Relaxed structures: Cu6Sn5 with Al on 1 of 10 Sn sites

The cell and atoms relaxed within their starting symmetry. The learned potential PET-MAD chose the sites of any additives.

The crystal (AlCu12Sn9), relaxed in r2SCAN:
{"group": "C2", "cell": {"a": 10.915, "b": 7.223, "c": 9.758, "beta": 98.81}, "sites": [["Al", "2a", 0, 0.8018, 0], ["Cu", "2a", 0, 0.149, 0], ["Cu", "2b", 0, 0.8373, 0.5], ["Cu", "4c", 0.0026, 0.9965, 0.7574], ["Cu", "4c", 0.0983, 0.4844, 0.9545], ["Cu", "4c", 0.1016, 0.5246, 0.4545], ["Cu", "4c", 0.1906, 0.9911, 0.1375], ["Cu", "4c", 0.1939, 0.0038, 0.6424], ["Sn", "2b", 0, 0.1977, 0.5], ["Sn", "4c", 0.1067, 0.3379, 0.2185], ["Sn", "4c", 0.1075, 0.6646, 0.725], ["Sn", "4c", 0.2129, 0.8445, 0.3909], ["Sn", "4c", 0.2158, 0.1598, 0.8953]]}
